Relaxed point defects in BaNiO2 (Cmcm)

Each is one defect in a periodic cell, named by the atoms that it adds and removes. Nearby atoms may have rearranged, and its site needn't be the most stable one. Unless it was free, the lattice is the bulk crystal's, which may come from another functional.

One Ba vacancy (Ba15Ni16O32, charge -2), loosely relaxed in r2SCAN+rVV10:
63
Lattice="5.6701 -9.2272 0 5.6701 9.2272 0 5.6701 0 9.4374" pbc="T T T"
O 4.071 -3.895 1.17
O 7.265 -3.895 1.171
Ba 2.845 -1.477 1.179
Ba 8.492 -1.475 1.171
O 1.248 0.641 1.173
O 10.086 0.64 1.175
O 4.402 0.77 1.175
O 6.931 0.768 1.173
Ba 5.673 3.196 1.175
O 4.087 5.34 1.168
O 7.248 5.343 1.171
Ni 8.498 -4.633 2.355
Ni 11.338 -0.058 2.356
Ni 5.668 0.014 2.352
Ni 8.51 4.593 2.355
Ba 5.663 -3.297 3.328
Ba 8.394 -7.751 3.424
Ba 8.605 1.481 3.423
O 9.772 -5.372 3.539
O 4.414 -0.723 3.521
O 6.925 -0.725 3.517
O 7.236 3.858 3.541
O 7.285 -5.333 3.597
Ba 11.338 -3.178 3.56
O 10.078 -0.77 3.563
O 12.6 -0.772 3.559
O 9.724 3.892 3.594
Ni 8.519 -4.577 4.719
Ni 5.67 0.019 4.702
Ni 11.34 0.005 4.722
Ni 8.491 4.648 4.719
O 7.245 -3.822 5.879
O 9.767 -3.826 5.9
Ba 8.508 -1.396 5.895
O 4.421 0.77 5.893
O 6.918 0.766 5.892
O 10.092 0.769 5.888
O 12.589 0.764 5.889
Ba 5.676 3.194 5.902
Ba 11.343 3.195 5.885
O 7.243 5.408 5.898
O 9.766 5.404 5.876
Ba 8.509 7.828 5.892
Ni 8.492 -4.578 7.06
Ni 5.668 0.004 7.057
Ni 11.338 0.021 7.082
Ni 8.517 4.652 7.057
O 9.725 -5.335 8.185
O 12.953 -5.33 8.18
O 6.928 -0.77 8.222
O 15.747 -0.767 8.221
O 9.77 3.857 8.236
O 12.907 3.859 8.237
Ba 11.334 6.047 8.227
O 10.082 -0.721 8.264
O 12.593 -0.724 8.266
Ba 8.394 1.48 8.364
Ba 14.273 1.479 8.363
Ba 11.337 -3.297 8.455
Ni 8.509 -4.633 9.423
Ni 11.336 0.016 9.432
Ni 8.497 4.595 9.421
Ni 11.337 9.167 9.43

One Ni vacancy (Ba16Ni15O32, charge -2), relaxed in r2SCAN+rVV10:
63
Lattice="5.6701 -9.2272 0 5.6701 9.2272 0 5.6701 0 9.4374" pbc="T T T"
Ni 2.834 -4.613 -0.001
Ba 2.665 -1.372 1.059
Ba 8.675 -1.372 1.06
Ba 5.668 -6.032 1.194
O 4.056 -3.793 1.169
O 7.281 -3.793 1.17
O 4.427 0.682 1.225
O 6.91 0.679 1.225
Ba 5.672 3.137 1.159
O 4.112 5.332 1.17
O 7.224 5.336 1.169
O 7.063 -8.192 1.274
O 9.947 1.032 1.272
Ni 11.341 0.145 2.147
Ni 8.512 -4.577 2.357
Ni 5.668 -0.013 2.446
Ni 8.495 4.652 2.355
O 10.104 -0.744 3.323
O 12.576 -0.747 3.325
Ba 8.47 -7.792 3.503
O 7.245 -5.309 3.535
O 9.759 -5.348 3.529
Ba 11.337 -3.155 3.54
Ba 5.664 -3.13 3.522
Ba 8.534 1.436 3.502
O 7.248 3.881 3.526
O 9.762 3.913 3.529
O 4.427 -0.691 3.681
O 6.91 -0.694 3.679
Ni 11.339 -0.048 4.55
Ni 8.502 -4.612 4.719
Ni 8.506 4.613 4.716
Ni 5.668 0.049 4.884
O 10.097 0.695 5.755
O 12.581 0.692 5.753
O 7.245 -3.912 5.907
O 9.76 -3.879 5.909
Ba 8.473 -1.434 5.932
Ba 11.342 3.132 5.912
Ba 5.672 3.155 5.892
O 9.763 5.311 5.899
O 7.249 5.35 5.906
Ba 8.539 7.793 5.931
O 4.431 0.748 6.109
O 6.903 0.745 6.11
Ni 11.34 0.013 6.987
Ni 8.513 -4.65 7.081
Ni 8.496 4.578 7.078
Ni 5.667 -0.145 7.286
O 7.06 -1.03 8.163
O 10.098 -0.678 8.209
O 12.581 -0.681 8.209
Ba 11.339 6.034 8.241
O 9.943 8.196 8.159
O 9.783 -5.335 8.266
O 12.896 -5.331 8.264
Ba 11.336 -3.136 8.278
O 9.727 3.794 8.264
O 12.951 3.793 8.267
Ba 8.333 1.373 8.375
Ba 14.343 1.373 8.376
Ni 11.339 0 9.436
Ni 8.504 4.614 9.436

One interstitial O atom (Ba16Ni16O33, charge -2), loosely relaxed in r2SCAN+rVV10:
65
Lattice="5.6701 -9.2272 0 5.6701 9.2272 0 5.6701 0 9.4374" pbc="T T T"
Ni 5.664 -9.197 0.004
Ni 2.83 -4.544 0.035
Ni 5.666 0.031 0.005
O 7.242 -3.806 1.099
Ba 8.505 -1.387 1.124
O 4.09 5.417 1.097
Ba 5.67 -6.014 1.153
O 4.091 -3.81 1.221
Ba 2.832 -1.388 1.198
O 1.244 0.789 1.168
O 4.418 0.792 1.171
O 6.912 0.788 1.183
O 10.09 0.792 1.185
Ba 5.668 3.213 1.161
O 7.242 5.419 1.224
Ni 8.5 -4.545 2.285
Ni 5.663 0.03 2.348
Ni 11.339 0.029 2.347
Ni 8.502 4.629 2.368
O 7.238 -5.298 3.43
O 9.762 -5.302 3.433
Ba 5.669 -3.19 3.534
Ba 11.321 -3.191 3.539
O 4.419 -0.765 3.515
O 6.939 -0.761 3.478
O 10.058 -0.759 3.472
O 12.58 -0.77 3.518
O 7.241 3.836 3.51
O 9.761 3.833 3.513
Ba 8.496 1.429 3.562
Ba 8.494 -7.74 3.665
Ni 8.498 -4.539 4.655
Ni 5.696 -0.083 4.704
Ni 11.298 -0.087 4.702
Ni 8.498 4.549 4.705
O 8.492 -6.435 5.875
O 7.226 -3.812 5.879
O 9.766 -3.813 5.879
Ba 8.497 -1.48 5.876
O 12.53 0.549 5.895
O 4.461 0.555 5.895
O 6.932 0.698 5.892
O 10.06 0.697 5.892
Ba 5.483 3.108 5.881
Ba 11.512 3.108 5.878
O 7.233 5.287 5.877
O 9.759 5.287 5.877
Ba 8.5 7.717 5.871
Ni 8.496 -4.541 7.101
Ni 5.696 -0.083 7.085
Ni 11.297 -0.085 7.086
Ni 8.496 4.551 7.05
Ba 14.164 1.483 8.087
O 12.909 -5.389 8.247
Ba 11.325 -3.192 8.219
Ba 8.495 1.436 8.197
O 9.758 3.836 8.241
Ba 11.334 6.036 8.218
O 9.76 -5.302 8.321
O 6.94 -0.761 8.309
O 10.055 -0.757 8.316
O 12.575 -0.768 8.271
O 15.761 -0.764 8.276
O 12.907 3.93 8.328
Ni 8.5 4.632 9.388

One interstitial O atom (Ba16Ni16O33, charge -3, atomic moments summing to 1 μB), relaxed in r2SCAN+rVV10:
65
Lattice="5.6701 -9.2272 0 5.6701 9.2272 0 5.6701 0 9.4374" pbc="T T T"
Ni 2.832 -4.571 0.018
O 7.241 -3.819 1.118
Ba 8.444 -1.376 1.088
O 4.068 5.431 1.12
Ba 5.662 -6.049 1.166
O 4.088 -3.812 1.194
Ba 2.887 -1.369 1.194
O 1.239 0.751 1.156
O 10.082 0.751 1.167
Ba 5.67 3.178 1.178
O 7.26 5.441 1.193
O 4.358 0.857 1.254
O 6.981 0.854 1.274
Ni 8.494 -4.563 2.304
Ni 5.664 0.043 2.336
Ni 11.333 0 2.341
Ni 8.502 4.654 2.353
O 7.18 -5.401 3.332
O 9.811 -5.385 3.34
O 4.414 -0.778 3.51
O 6.931 -0.776 3.487
O 10.063 -0.753 3.495
O 12.582 -0.761 3.521
Ba 8.474 1.421 3.541
O 9.751 3.848 3.502
O 7.247 3.864 3.503
Ba 5.684 -3.195 3.589
Ba 11.306 -3.193 3.568
Ba 8.515 -7.742 3.658
Ni 8.495 -4.637 4.678
Ni 5.68 -0.067 4.691
Ni 11.311 -0.034 4.701
Ni 8.498 4.561 4.698
O 8.496 -6.187 5.885
O 7.097 -3.698 5.893
O 9.896 -3.711 5.879
Ba 8.516 -1.479 5.902
O 4.434 0.614 5.878
O 12.557 0.63 5.883
O 6.917 0.724 5.876
O 10.076 0.742 5.894
Ba 5.524 3.149 5.924
Ba 11.469 3.15 5.891
O 7.247 5.281 5.878
O 9.746 5.291 5.88
Ba 8.48 7.727 5.906
Ni 8.498 -4.642 7.092
Ni 11.317 -0.09 7.073
Ni 5.682 -0.049 7.065
Ni 8.499 4.548 7.056
O 12.65 -0.867 8.149
Ba 14.122 1.47 8.114
Ba 11.307 -3.188 8.217
O 10.006 -0.852 8.189
O 15.754 -0.764 8.247
O 9.757 3.848 8.248
Ba 11.357 6.033 8.221
O 12.924 -5.404 8.25
O 6.93 -0.754 8.273
Ba 8.556 1.4 8.255
O 9.809 -5.427 8.428
O 12.852 3.83 8.428
Ni 11.331 -9.224 9.424
Ni 11.347 0.02 9.423
Ni 8.498 4.635 9.401

One interstitial Ba atom (Ba17Ni16O32, charge +2), loosely relaxed in r2SCAN+rVV10:
65
Lattice="5.6701 -9.2272 0 5.6701 9.2272 0 5.6701 0 9.4374" pbc="T T T"
Ni 5.686 9.194 0.024
Ba 5.687 3.057 0.979
O 4.441 0.667 1.12
O 6.929 0.665 1.12
O 4.095 5.303 1.127
O 7.275 5.304 1.13
O 4.093 -3.925 1.226
O 7.276 -3.924 1.224
Ba 2.853 -1.427 1.185
Ba 8.522 -1.426 1.169
O 1.259 0.666 1.229
O 10.111 0.668 1.232
Ba 5.687 -6.169 1.372
Ni 5.686 -0.032 2.328
Ni 8.528 -4.65 2.362
Ni 11.355 -0.083 2.409
Ni 8.512 4.575 2.364
Ba 5.683 5.951 2.958
O 7.264 -5.354 3.537
Ba 8.499 1.472 3.549
O 9.778 3.869 3.536
Ba 8.54 -7.752 3.556
O 9.771 -5.317 3.57
Ba 5.685 -3.167 3.556
O 4.445 -0.706 3.551
O 6.927 -0.709 3.55
O 7.27 3.912 3.576
O 10.118 -0.734 3.668
O 12.598 -0.732 3.662
Ni 8.488 -4.571 4.713
Ni 5.686 0.098 4.705
Ni 11.358 0.285 4.701
Ni 8.556 4.656 4.713
O 7.235 -3.797 5.896
O 9.693 -3.843 5.895
Ba 11.368 -2.136 5.886
Ba 8.231 -1.341 5.894
O 4.452 0.864 5.896
O 6.919 0.861 5.895
O 10.077 0.943 5.895
O 12.638 0.944 5.894
Ba 5.69 3.256 5.895
Ba 11.357 3.283 5.895
O 7.354 5.384 5.897
O 9.81 5.43 5.894
Ba 8.799 7.885 5.894
Ni 8.487 -4.57 7.078
Ni 5.686 0.098 7.085
Ni 11.358 0.284 7.088
Ni 8.558 4.655 7.077
O 10.12 -0.739 8.121
O 12.597 -0.736 8.125
O 9.771 -5.318 8.219
O 12.942 -5.316 8.216
O 6.927 -0.71 8.238
O 15.785 -0.707 8.239
Ba 8.501 1.472 8.243
Ba 14.21 1.475 8.234
Ba 11.355 6.06 8.233
O 9.78 3.869 8.253
O 12.934 3.874 8.254
Ba 11.354 -3.282 8.843
Ni 8.527 -4.651 9.429
Ni 11.356 -0.085 9.38
Ni 8.514 4.575 9.427

One interstitial Ba atom (Ba17Ni16O32, charge +1, atomic moments summing to 3 μB), loosely relaxed in r2SCAN+rVV10:
65
Lattice="5.6701 -9.2272 0 5.6701 9.2272 0 5.6701 0 9.4374" pbc="T T T"
Ni 11.356 -0.022 0.082
O 4.452 0.655 1.043
O 6.922 0.654 1.044
Ba 5.689 3.05 0.988
O 4.096 5.289 1.126
O 7.275 5.292 1.129
O 4.097 -3.937 1.224
O 7.274 -3.935 1.223
Ba 2.853 -1.432 1.183
Ba 8.524 -1.432 1.17
O 1.251 0.653 1.308
O 10.122 0.656 1.311
Ba 5.688 -6.178 1.365
Ni 5.687 -0.024 2.27
Ni 8.527 -4.661 2.362
Ni 8.515 4.566 2.364
Ni 11.357 -0.126 2.494
Ba 5.682 5.932 2.976
O 7.258 -5.34 3.54
Ba 5.686 -3.155 3.547
O 4.453 -0.686 3.51
O 6.92 -0.688 3.511
O 9.784 3.886 3.541
Ba 8.497 -7.77 3.603
O 9.762 -5.339 3.576
O 12.641 -0.874 3.646
Ba 8.54 1.456 3.592
O 7.279 3.892 3.582
O 10.077 -0.871 3.655
Ni 8.492 -4.56 4.714
Ni 5.686 0.095 4.684
Ni 11.353 0.395 4.733
Ni 8.551 4.67 4.715
O 7.247 -3.765 5.896
O 9.71 -3.837 5.894
Ba 11.36 -2.052 5.902
Ba 8.265 -1.32 5.897
O 4.466 0.846 5.894
O 6.903 0.843 5.894
O 9.931 1.104 5.894
O 12.773 1.1 5.896
Ba 5.69 3.254 5.895
Ba 11.355 3.308 5.895
O 7.335 5.395 5.896
O 9.797 5.463 5.895
Ba 8.778 7.905 5.896
Ni 8.493 -4.559 7.076
Ni 5.686 0.096 7.104
Ni 11.352 0.395 7.057
Ni 8.552 4.669 7.076
O 10.077 -0.867 8.136
O 12.643 -0.871 8.144
O 9.764 -5.34 8.212
O 12.949 -5.336 8.209
Ba 8.54 1.457 8.198
Ba 14.168 1.457 8.187
O 9.785 3.885 8.248
Ba 11.356 6.073 8.245
O 6.92 -0.687 8.277
O 15.793 -0.685 8.279
O 12.929 3.888 8.25
Ba 11.354 -3.29 8.804
Ni 11.358 -0.124 9.296
Ni 8.514 4.564 9.425
Ni 14.198 4.565 9.428

One interstitial Ni atom (Ba16Ni17O32, charge +2), loosely relaxed in r2SCAN+rVV10:
65
Lattice="5.6701 -9.2272 0 5.6701 9.2272 0 5.6701 0 9.4374" pbc="T T T"
Ni 2.837 -4.611 0.001
Ni 5.672 -0.001 0.006
Ni 11.341 -0.001 0.005
Ni 2.836 4.615 -0.001
Ba 5.617 -5.984 1.129
O 7.247 -3.787 1.126
Ba 2.836 -1.426 1.117
O 1.263 0.815 1.077
O 4.41 0.814 1.081
Ba 5.727 3.244 1.13
O 4.095 5.437 1.125
O 4.079 -3.828 1.17
O 6.888 0.762 1.208
O 10.125 0.769 1.206
O 7.263 5.401 1.171
Ba 8.513 -1.408 1.285
Ni 8.505 -4.403 2.345
Ni 8.507 4.629 2.347
Ni 5.59 0.121 2.365
Ni 11.425 0.122 2.36
Ba 8.505 -7.348 2.829
O 7.24 -5.152 3.525
O 9.773 -5.151 3.522
O 6.815 -0.678 3.529
O 10.2 -0.676 3.524
Ba 8.507 1.448 3.541
O 7.254 3.839 3.492
O 9.759 3.837 3.491
Ba 5.551 -3.126 3.582
Ba 11.461 -3.126 3.589
O 4.247 -0.604 3.576
O 12.769 -0.602 3.568
Ni 8.506 -9.221 4.724
Ni 8.506 -4.494 4.728
Ni 5.602 -0.002 4.731
Ni 11.412 -0.001 4.725
Ni 8.506 4.495 4.712
O 7.254 -3.837 5.95
O 9.759 -3.839 5.949
Ba 8.508 -1.45 5.898
O 4.244 0.606 5.884
O 12.767 0.609 5.876
O 6.814 0.678 5.929
O 10.198 0.68 5.924
Ba 5.556 3.129 5.853
Ba 11.458 3.129 5.86
O 7.24 5.152 5.918
O 9.773 5.151 5.914
Ba 8.505 7.347 6.613
Ni 8.506 -4.628 7.094
Ni 5.588 -0.124 7.09
Ni 11.424 -0.122 7.086
Ni 8.508 4.403 7.094
O 6.889 -0.77 8.243
O 10.125 -0.764 8.242
Ba 8.504 1.408 8.164
O 9.749 -5.4 8.27
O 12.918 -5.437 8.313
Ba 11.282 -3.246 8.309
Ba 14.179 1.429 8.327
O 9.767 3.788 8.312
O 12.935 3.83 8.272
Ba 11.4 5.982 8.312
O 12.604 -0.818 8.369
O 15.748 -0.818 8.372

One interstitial Ni atom (Ba16Ni17O32, charge +1, atomic moments summing to 1 μB), loosely relaxed in r2SCAN+rVV10:
65
Lattice="5.6701 -9.2272 0 5.6701 9.2272 0 5.6701 0 9.4374" pbc="T T T"
Ni 5.672 -9.227 0.004
Ni 2.837 -4.613 0.002
Ni 5.672 0.001 0.005
Ni 2.837 4.614 0.002
Ba 5.626 -5.989 1.133
O 7.248 -3.792 1.132
Ba 2.839 -1.417 1.146
O 1.256 0.818 1.086
O 4.418 0.818 1.089
Ba 5.722 3.238 1.137
O 4.095 5.431 1.13
O 4.082 -3.825 1.166
O 6.914 0.785 1.177
O 10.098 0.791 1.176
O 7.261 5.405 1.167
Ba 8.512 -1.4 1.293
Ni 11.387 0.108 2.349
Ni 8.506 4.639 2.344
Ni 8.506 -4.413 2.352
Ni 5.627 0.108 2.352
Ba 8.504 -7.395 2.891
O 7.243 -5.169 3.53
O 9.771 -5.169 3.527
O 6.854 -0.687 3.527
O 10.16 -0.686 3.523
O 4.316 -0.615 3.527
O 12.698 -0.617 3.52
Ba 8.505 1.445 3.546
O 7.25 3.857 3.49
O 9.763 3.856 3.489
Ba 5.568 -3.115 3.59
Ba 11.44 -3.114 3.598
Ni 8.506 -4.509 4.734
Ni 5.617 0 4.728
Ni 11.396 -0.001 4.723
Ni 14.176 0.002 4.725
Ni 8.506 4.51 4.709
Ba 5.576 3.116 5.845
Ba 8.509 -1.446 5.891
O 4.315 0.62 5.93
O 12.696 0.619 5.922
O 6.853 0.686 5.927
O 10.16 0.688 5.923
Ba 11.441 3.117 5.852
O 7.242 5.17 5.917
O 9.771 5.168 5.912
O 7.25 -3.855 5.953
O 9.763 -3.856 5.953
Ba 8.508 7.393 6.549
Ni 8.507 -4.638 7.099
Ni 5.626 -0.109 7.099
Ni 11.387 -0.108 7.097
Ni 8.507 4.413 7.09
Ba 8.502 1.401 8.153
O 9.752 -5.405 8.275
O 12.918 -5.431 8.312
Ba 11.289 -3.24 8.304
O 6.915 -0.791 8.272
O 10.099 -0.786 8.272
Ba 14.175 1.419 8.301
O 9.767 3.793 8.31
O 12.931 3.825 8.276
Ba 11.388 5.988 8.308
O 12.596 -0.819 8.358
O 15.757 -0.819 8.361

O in place of one Ba atom (Ba15Ni16O33, charge -4), relaxed in r2SCAN+rVV10:
64
Lattice="5.6701 -9.2272 0 5.6701 9.2272 0 5.6701 0 9.4374" pbc="T T T"
Ni 2.807 -4.49 0.019
Ni 8.534 -4.49 0.018
Ni 5.67 0.106 0
Ni 5.67 9.15 0.039
O 4.06 -3.832 1.226
O 7.279 -3.833 1.225
Ba 2.839 -1.426 1.194
Ba 8.5 -1.428 1.188
O 4.402 0.816 1.205
O 6.936 0.814 1.204
Ba 5.671 3.216 1.173
O 1.254 0.604 1.282
O 10.084 0.605 1.281
O 4.112 5.389 1.258
O 7.226 5.392 1.256
Ni 5.669 -0.009 2.325
Ni 8.496 -4.644 2.385
Ni 11.338 -0.114 2.424
Ni 8.512 4.584 2.385
Ba 5.667 -3.305 3.405
O 4.406 -0.81 3.449
O 6.933 -0.812 3.445
Ba 8.432 -7.788 3.52
O 9.761 -5.399 3.549
Ba 8.57 1.437 3.516
O 7.246 3.831 3.549
O 7.282 -5.376 3.613
Ba 11.335 -3.213 3.639
O 10.071 -0.817 3.637
O 12.607 -0.821 3.633
O 9.724 3.847 3.609
Ni 5.67 -0.074 4.638
Ni 8.514 -4.597 4.729
Ni 8.494 4.629 4.728
Ni 11.34 -0.008 4.761
O 7.217 -3.791 5.833
O 4.408 0.708 5.762
O 6.932 0.705 5.757
O 9.795 5.431 5.825
O 9.75 -3.785 5.885
O 10.09 0.81 5.887
O 12.594 0.807 5.882
O 7.262 5.444 5.889
Ba 8.512 -1.367 6.012
Ba 11.345 3.215 5.982
Ba 8.506 7.86 6.008
Ba 5.672 3.161 6.077
Ni 5.67 -0.021 7.011
Ni 8.459 -4.459 7.065
Ni 11.343 0.097 7.097
Ni 8.556 4.769 7.064
O 11.344 -7.422 8.173
O 9.686 -5.093 8.22
O 12.998 -5.091 8.217
O 6.945 -0.778 8.239
O 15.737 -0.778 8.239
O 10.081 -0.628 8.276
O 12.604 -0.629 8.277
O 9.785 3.959 8.266
O 12.899 3.958 8.266
Ba 11.342 6.129 8.263
Ba 8.155 1.631 8.516
Ba 14.53 1.635 8.512
Ba 11.338 -3.186 8.558

O in place of one Ni atom (Ba16Ni15O33, charge -2), relaxed in r2SCAN+rVV10:
64
Lattice="5.6701 -9.2272 0 5.6701 9.2272 0 5.6701 0 9.4374" pbc="T T T"
Ni 8.523 -4.578 0.026
Ni 5.67 -0.001 0.032
Ni 8.487 4.65 0.026
Ba 5.671 -6.186 1.046
Ba 2.662 -1.378 1.111
Ba 8.677 -1.379 1.114
O 4.062 -3.825 1.207
O 7.278 -3.824 1.206
O 4.428 0.692 1.248
O 6.909 0.69 1.249
Ba 5.672 3.139 1.176
O 4.119 5.34 1.22
O 7.219 5.345 1.22
O 7.083 -8.298 1.442
O 9.927 0.928 1.434
Ni 11.338 0.061 2.288
Ni 8.514 -4.623 2.379
Ni 5.668 -0.063 2.423
Ni 8.496 4.604 2.379
O 9.758 -5.398 3.541
Ba 5.668 -3.24 3.476
O 10.098 -0.811 3.47
O 12.579 -0.814 3.469
O 7.251 3.832 3.541
Ba 8.491 -7.818 3.577
O 7.26 -5.379 3.553
Ba 11.335 -3.226 3.587
O 4.42 -0.816 3.602
O 6.917 -0.818 3.599
Ba 8.513 1.405 3.576
O 9.749 3.842 3.55
Ni 8.504 -4.66 4.732
Ni 11.339 -0.076 4.665
Ni 8.505 4.565 4.731
Ni 5.669 -0.101 4.796
O 10.094 0.703 5.847
O 12.585 0.7 5.844
O 7.238 -3.918 5.892
O 9.756 -3.901 5.913
Ba 8.527 -1.476 5.899
O 4.427 0.667 5.929
O 6.913 0.663 5.925
Ba 11.347 3.125 5.943
O 7.254 5.328 5.913
O 9.772 5.306 5.887
Ba 8.488 7.754 5.902
Ba 5.67 3.115 6.039
Ni 8.492 -4.617 7.095
Ni 11.34 0.013 7.065
Ni 8.519 4.609 7.094
Ni 5.671 -0.022 7.229
O 7.032 -0.981 8.071
O 9.98 8.246 8.07
O 11.343 -7.656 8.173
O 9.74 -5.253 8.289
O 12.941 -5.251 8.288
O 10.089 -0.695 8.267
O 12.592 -0.696 8.267
O 9.749 3.828 8.287
O 12.934 3.829 8.288
Ba 11.342 6.047 8.261
Ba 11.336 -3.129 8.354
Ba 8.291 1.404 8.419
Ba 14.392 1.406 8.416

O in place of one Ni atom (Ba16Ni15O33, charge -4), relaxed in r2SCAN+rVV10:
64
Lattice="5.6701 -9.2272 0 5.6701 9.2272 0 5.6701 0 9.4374" pbc="T T T"
Ni 8.547 -4.546 0.034
Ni 8.465 4.681 0.033
Ba 5.671 -6.16 1.055
Ba 2.67 -1.369 1.105
Ba 8.671 -1.369 1.105
Ba 5.673 3.135 1.136
O 4.052 -3.8 1.212
O 7.289 -3.799 1.213
O 4.422 0.705 1.209
O 6.914 0.702 1.21
O 7.203 5.352 1.248
O 4.137 5.346 1.253
O 7.095 -8.28 1.469
O 9.917 0.946 1.461
Ni 11.34 0.053 2.273
Ni 8.514 -4.626 2.386
Ni 5.667 -0.068 2.378
Ni 8.496 4.602 2.382
O 10.097 -0.841 3.44
O 12.581 -0.845 3.44
O 9.755 -5.413 3.54
Ba 5.667 -3.227 3.506
O 7.253 3.818 3.535
O 9.752 3.833 3.549
Ba 8.511 -7.841 3.599
O 7.256 -5.39 3.556
Ba 11.335 -3.247 3.619
O 4.412 -0.817 3.557
O 6.925 -0.818 3.554
Ba 8.493 1.385 3.595
Ni 11.34 -0.105 4.631
Ni 8.504 -4.675 4.733
Ni 8.505 4.551 4.729
Ni 5.668 -0.086 4.768
O 10.093 0.691 5.798
O 12.587 0.688 5.794
O 7.221 -3.933 5.873
O 9.75 -3.902 5.911
Ba 8.476 -1.47 5.949
O 4.41 0.64 5.932
O 6.927 0.638 5.926
O 7.26 5.326 5.911
O 9.79 5.29 5.864
Ba 11.345 3.106 5.977
Ba 8.538 7.757 5.951
Ba 5.67 3.054 6.117
Ni 11.341 0.011 7.023
Ni 8.476 -4.605 7.093
Ni 8.535 4.623 7.091
Ni 5.668 -0.182 7.206
O 7.083 -1.049 8.152
O 10.089 -0.68 8.226
O 12.593 -0.68 8.227
Ba 11.341 6.07 8.236
O 9.924 8.176 8.151
O 11.344 -7.439 8.278
O 9.717 -5.183 8.298
O 12.965 -5.179 8.298
Ba 11.339 -3.111 8.345
O 9.757 3.829 8.292
O 12.925 3.827 8.294
Ba 8.157 1.402 8.42
Ba 14.526 1.405 8.419
Ni 11.34 0.023 9.426

O in place of one Ni atom (Ba16Ni15O33, charge -3, atomic moments summing to 0.9 μB), loosely relaxed in r2SCAN+rVV10:
64
Lattice="5.6701 -9.2272 0 5.6701 9.2272 0 5.6701 0 9.4374" pbc="T T T"
Ni 8.533 -4.565 0.026
Ni 5.67 0.01 0.011
Ni 8.477 4.663 0.026
Ba 5.669 -6.186 1.025
Ba 2.672 -1.373 1.11
Ba 8.669 -1.373 1.112
O 4.059 -3.817 1.206
O 7.28 -3.817 1.205
O 4.425 0.693 1.231
O 6.912 0.691 1.233
Ba 5.673 3.13 1.167
O 4.128 5.342 1.232
O 7.211 5.346 1.23
O 7.094 -8.289 1.446
O 9.916 0.937 1.442
Ni 11.339 0.057 2.273
Ni 8.512 -4.627 2.379
Ni 5.668 -0.068 2.407
Ni 8.497 4.602 2.378
O 10.097 -0.822 3.448
O 12.58 -0.826 3.447
O 9.757 -5.404 3.539
Ba 5.666 -3.232 3.472
O 7.251 3.826 3.538
O 9.751 3.841 3.55
Ba 8.5 -7.831 3.584
O 7.257 -5.382 3.554
Ba 11.336 -3.234 3.602
O 4.418 -0.809 3.596
O 6.919 -0.812 3.593
Ba 8.503 1.396 3.585
Ni 11.339 -0.086 4.642
Ni 8.504 -4.662 4.73
Ni 8.504 4.563 4.728
Ni 5.669 -0.091 4.798
O 10.094 0.701 5.819
O 12.586 0.697 5.815
O 7.23 -3.919 5.885
O 9.755 -3.899 5.911
Ba 8.509 -1.465 5.921
O 6.925 0.649 5.941
O 4.416 0.651 5.946
O 7.255 5.329 5.911
O 9.779 5.304 5.878
Ba 8.507 7.762 5.922
Ba 11.344 3.121 5.953
Ba 5.673 3.083 6.079
Ni 11.341 0.016 7.041
Ni 8.486 -4.611 7.092
Ni 8.525 4.615 7.091
Ni 5.671 -0.059 7.269
O 7.058 -1.026 8.111
O 9.955 8.202 8.111
O 11.342 -7.577 8.214
O 10.089 -0.686 8.244
O 12.594 -0.687 8.245
O 9.732 -5.226 8.29
O 12.95 -5.224 8.289
Ba 11.337 -3.12 8.349
O 9.752 3.827 8.286
O 12.929 3.828 8.288
Ba 11.34 6.05 8.277
Ba 8.242 1.401 8.414
Ba 14.44 1.403 8.415

Ba in place of one O atom (Ba17Ni16O31, charge +2), loosely relaxed in r2SCAN+rVV10:
64
Lattice="5.6701 -9.2272 0 5.6701 9.2272 0 5.6701 0 9.4374" pbc="T T T"
Ni 8.49 -4.622 0.01
Ni 11.224 0.11 0.076
Ba 5.191 -5.895 1.179
O 7.197 -3.929 1.18
O 3.943 -3.746 1.177
Ba 2.782 -1.483 1.178
Ba 8.477 -1.472 1.176
O 4.376 0.71 1.18
O 6.864 0.702 1.179
O 9.921 0.815 1.178
Ba 2.239 1.887 1.173
Ba 5.693 3.176 1.178
O 4.052 5.377 1.178
O 7.139 5.385 1.178
Ni 8.49 -4.623 2.348
Ni 11.222 0.107 2.279
Ni 5.636 -0.036 2.374
Ni 8.393 4.674 2.373
O 12.66 -0.508 3.274
O 7.267 -5.491 3.48
O 9.769 -5.388 3.489
Ba 5.676 -3.196 3.54
Ba 11.328 -3.151 3.496
O 6.913 -0.791 3.516
Ba 8.462 1.404 3.492
O 9.683 3.902 3.505
O 4.425 -0.773 3.603
O 10.092 -0.795 3.609
O 7.208 3.877 3.565
Ba 8.688 -7.816 4.205
Ni 11.451 0.007 4.616
Ni 8.516 -4.685 4.681
Ni 8.476 4.582 4.744
Ni 5.721 -0.08 4.76
O 7.257 -3.909 5.831
Ba 8.581 -1.544 5.752
O 10.202 0.678 5.784
Ba 11.386 3.174 5.832
O 9.754 -3.948 5.867
O 6.994 0.679 5.868
O 12.666 0.678 5.922
O 9.754 5.277 5.925
O 4.53 0.681 6.007
Ba 5.72 3.176 5.96
O 7.258 5.319 5.964
Ba 8.582 7.681 6.039
Ni 8.475 -4.644 7.049
Ni 11.392 -0.08 7.033
Ni 8.515 4.543 7.112
Ni 5.778 0.009 7.175
Ba 8.688 1.415 7.583
O 10.094 -0.77 8.192
O 15.76 -0.795 8.183
O 12.878 3.877 8.229
O 12.936 -5.49 8.316
O 9.683 -5.325 8.287
Ba 11.348 -3.195 8.25
O 12.583 -0.789 8.278
Ba 14.132 1.402 8.299
O 9.768 3.84 8.305
Ba 11.323 6.075 8.297
O 6.988 -0.506 8.515
Ni 11.306 -0.034 9.42
Ni 14.063 4.674 9.42
